Relaxed point defects in Mg9Si5 (P63/m)

Each is one defect in a periodic cell, named by the atoms that it adds and removes. Nearby atoms may have rearranged, and its site needn't be the most stable one. Unless it was free, the lattice is the bulk crystal's, which may come from another functional.

One interstitial Mg atom (Mg55Si30, charge +2), relaxed in r2SCAN:
85
Lattice="0 0 12.2886 10.7102 6.1835 0 0 12.3671 0" pbc="T T T"
Mg 5.264 4.239 0.812
Mg 1 5.72 0.819
Mg 4.417 8.711 0.83
Si 3.549 2.094 0.905
Mg 0.856 2.561 0.908
Mg 8.097 5.701 0.895
Si 0.012 8.299 0.946
Si 7.122 8.278 0.917
Mg 1.786 10.418 0.918
Mg 4.639 11.911 0.929
Mg 8.809 10.496 0.956
Mg 7.956 14.809 0.961
Si 0.006 0.041 1.055
Si 3.572 6.227 1.175
Si 7.135 12.42 2.29
Si 0.007 4.182 2.948
Si 7.09 4.189 2.926
Mg 5.742 6.64 2.935
Mg 2.102 7.913 2.94
Mg 9.232 7.897 2.863
Mg 2.232 12.853 2.916
Mg 9.722 12.979 2.941
Mg 9.995 16.487 2.872
Mg 2.818 4.13 2.955
Mg 6.346 9.908 2.963
Si 3.608 10.334 2.951
Mg 5.349 14.35 2.955
Si 0 0.028 4.7
Mg 7.312 12.534 4.762
Si 3.52 6.2 4.867
Si 3.567 2.109 4.977
Mg 0.878 2.511 4.985
Mg 5.316 4.269 5.041
Mg 8.116 5.764 4.954
Si 7.098 8.246 4.966
Mg 4.356 8.686 5.033
Mg 8.974 10.234 5.004
Mg 1.727 10.409 4.988
Si 10.684 14.452 4.97
Mg 8.09 15.202 4.959
Mg 0.939 5.682 5.05
Mg 4.485 11.851 5.1
Mg 8.939 8.148 7.047
Mg 2.57 12.937 7.045
Mg 5.418 14.42 7.043
Mg 9.895 16.104 7.048
Mg 2.731 3.711 7.07
Si 0.019 4.111 7.099
Si 7.169 4.231 7.097
Mg 6.133 6.734 7.096
Mg 1.756 8.156 7.063
Mg 6.224 9.778 7.057
Si 3.474 10.282 7.108
Mg 9.592 12.877 7.09
Si 0.009 0.039 7.173
Si 6.912 12.263 7.186
Si 3.544 6.217 7.342
Mg 4.601 11.825 9.02
Mg 0.75 2.121 9.099
Mg 1.321 5.757 9.128
Mg 8.513 5.823 9.123
Mg 4.264 8.334 9.141
Si 7.15 8.293 9.112
Mg 8.902 10.45 9.08
Mg 1.438 10.694 9.112
Si 3.581 14.42 9.091
Si 10.639 14.47 9.107
Mg 7.91 14.949 9.097
Mg 5.049 4.526 9.154
Si 7.183 12.432 9.589
Si 10.697 6.217 10.868
Si 3.542 6.2 10.985
Mg 5.494 14.281 11.05
Mg 2.723 3.667 11.115
Si 0.012 4.141 11.129
Si 7.14 4.183 11.137
Mg 6.152 6.768 11.146
Mg 1.773 8.196 11.122
Mg 6.311 10.039 11.059
Si 3.549 10.325 11.088
Mg 9.591 12.87 11.076
Mg 8.982 8.195 11.217
Mg 2.577 12.892 11.184
Mg 9.851 16.107 11.219
Si 7.12 12.389 12.178

One interstitial Mg atom (Mg55Si30, atomic moments summing to 0.5 μB), relaxed in r2SCAN:
85
Lattice="0 0 12.2886 10.7102 6.1835 0 0 12.3671 0" pbc="T T T"
Si 7.107 12.382 0.582
Mg 5.265 4.281 0.905
Mg 1.041 5.723 0.888
Mg 4.388 8.66 0.898
Si 3.482 2.122 0.988
Mg 0.803 2.578 0.995
Mg 8.089 5.661 0.997
Si 7.13 8.211 0.987
Si 0.044 8.328 1.009
Mg 1.781 10.41 1.016
Si 10.706 6.219 1.115
Mg 4.562 11.895 1.105
Mg 7.986 14.835 1.137
Mg 8.824 10.44 1.166
Si 3.573 6.22 1.359
Mg 9.191 7.869 3.005
Mg 6.293 9.68 3.035
Mg 2.186 12.866 3.017
Mg 9.905 13.026 3.032
Mg 5.212 14.455 2.996
Mg 9.999 16.438 3.028
Mg 2.811 4.149 3.093
Si 7.082 4.146 3.057
Si 0.053 4.198 3.056
Mg 5.731 6.592 3.098
Mg 2.153 7.9 3.095
Si 3.586 10.283 3.054
Mg 7.167 12.354 3.095
Si 10.701 6.208 4.752
Mg 8.826 10.385 4.935
Mg 4.589 11.905 4.974
Mg 8.012 14.802 4.981
Si 3.534 2.122 5.083
Mg 0.819 2.528 5.118
Mg 8.121 5.657 5.098
Si 3.555 6.201 5.068
Si 7.101 8.19 5.088
Si 0.049 8.294 5.091
Mg 1.763 10.437 5.118
Mg 5.331 4.241 5.185
Mg 0.98 5.676 5.181
Mg 4.392 8.707 5.205
Si 7.141 12.297 5.623
Mg 8.933 8.222 7.111
Mg 6.314 10.023 7.109
Mg 2.603 12.937 7.127
Mg 9.629 12.903 7.12
Mg 5.449 14.316 7.125
Mg 9.848 16.069 7.119
Mg 2.706 3.741 7.173
Si 7.163 4.151 7.193
Si 10.708 6.231 7.221
Mg 6.149 6.731 7.197
Mg 1.824 8.21 7.19
Si 10.693 10.331 7.188
Si 3.569 10.375 7.2
Si 3.567 6.235 7.548
Si 7.155 12.476 7.982
Si 3.566 2.079 9.184
Mg 0.725 2.163 9.156
Mg 5.082 4.485 9.239
Mg 1.285 5.778 9.225
Mg 8.492 5.799 9.171
Si 7.14 8.334 9.188
Mg 4.317 8.425 9.225
Mg 8.808 10.594 9.22
Mg 1.457 10.708 9.177
Mg 4.714 11.895 9.209
Si 10.665 14.474 9.204
Mg 7.893 14.776 9.226
Si 7.091 12.457 10.479
Si 10.678 6.224 10.921
Mg 2.683 3.689 11.181
Si 7.13 4.144 11.229
Si 3.551 6.213 11.164
Mg 6.177 6.74 11.193
Mg 1.795 8.232 11.188
Si 3.565 10.343 11.21
Si 10.684 10.357 11.212
Mg 8.967 8.219 11.267
Mg 6.318 10.02 11.3
Mg 2.55 12.896 11.267
Mg 9.599 12.923 11.311
Mg 5.42 14.316 11.286
Mg 9.844 16.104 11.285

One interstitial Mg atom (Mg55Si30, charge +1, atomic moments summing to 0.2 μB), relaxed in r2SCAN:
85
Lattice="0 0 12.2886 10.7102 6.1835 0 0 12.3671 0" pbc="T T T"
Si 7.213 12.416 0.049
Mg 5.299 4.231 0.825
Mg 1.013 5.716 0.799
Mg 4.417 8.715 0.814
Si 3.571 2.089 0.902
Mg 0.86 2.55 0.871
Mg 8.104 5.703 0.87
Si 0.017 8.288 0.937
Si 7.126 8.293 0.914
Mg 1.767 10.405 0.891
Mg 8.84 10.493 0.99
Mg 4.665 11.908 0.951
Mg 7.988 14.812 1.001
Si 0.004 0.034 1.072
Si 3.59 6.22 1.128
Si 7.197 12.462 2.449
Mg 2.845 4.124 2.927
Si 0.061 4.172 2.924
Si 7.098 4.193 2.925
Mg 5.757 6.651 2.927
Mg 2.112 7.903 2.909
Mg 9.236 7.87 2.869
Si 3.568 10.307 2.91
Mg 2.192 12.846 2.888
Mg 9.998 16.468 2.893
Mg 6.321 9.946 2.989
Mg 9.731 12.958 2.99
Mg 5.353 14.335 2.997
Si 10.702 6.206 4.734
Si 3.553 6.213 4.817
Mg 9.009 10.242 4.915
Mg 8.045 15.059 4.91
Si 3.532 2.101 4.976
Mg 0.872 2.513 4.983
Mg 5.315 4.264 5.035
Mg 0.986 5.684 5.04
Mg 8.111 5.723 4.969
Si 7.117 8.244 4.953
Si -0.001 8.284 4.951
Mg 4.37 8.711 5.028
Mg 1.716 10.39 4.97
Mg 4.353 11.834 4.997
Mg 7.104 12.349 4.965
Mg 8.935 8.179 7.03
Mg 6.238 9.899 6.982
Mg 9.623 12.888 7.008
Mg 5.387 14.386 7.004
Mg 9.861 16.1 7.018
Mg 2.723 3.708 7.076
Si 0.014 4.13 7.071
Si 7.147 4.209 7.077
Mg 6.145 6.761 7.079
Mg 1.763 8.18 7.07
Si 3.471 10.299 7.098
Mg 2.554 12.933 7.056
Si 10.696 6.227 7.208
Si 3.551 6.226 7.297
Si 6.984 12.353 7.455
Mg 8.863 10.513 9.044
Mg 4.632 11.84 9.017
Mg 7.881 14.86 9.048
Mg 0.746 2.141 9.108
Mg 5.065 4.521 9.123
Mg 1.314 5.764 9.106
Mg 8.489 5.827 9.105
Si 7.138 8.331 9.086
Mg 4.287 8.373 9.105
Mg 1.424 10.699 9.099
Si 3.583 14.429 9.094
Si 10.624 14.458 9.084
Si 7.148 12.411 9.847
Si 3.548 6.216 10.934
Si 10.687 6.217 10.89
Mg 2.743 3.684 11.106
Si 0.018 4.14 11.099
Si 7.143 4.174 11.114
Mg 6.155 6.774 11.126
Mg 1.772 8.202 11.092
Mg 6.321 10.061 11.097
Si 3.553 10.334 11.083
Mg 9.592 12.877 11.113
Mg 5.504 14.274 11.09
Mg 8.962 8.217 11.176
Mg 2.584 12.892 11.177
Mg 9.84 16.085 11.189
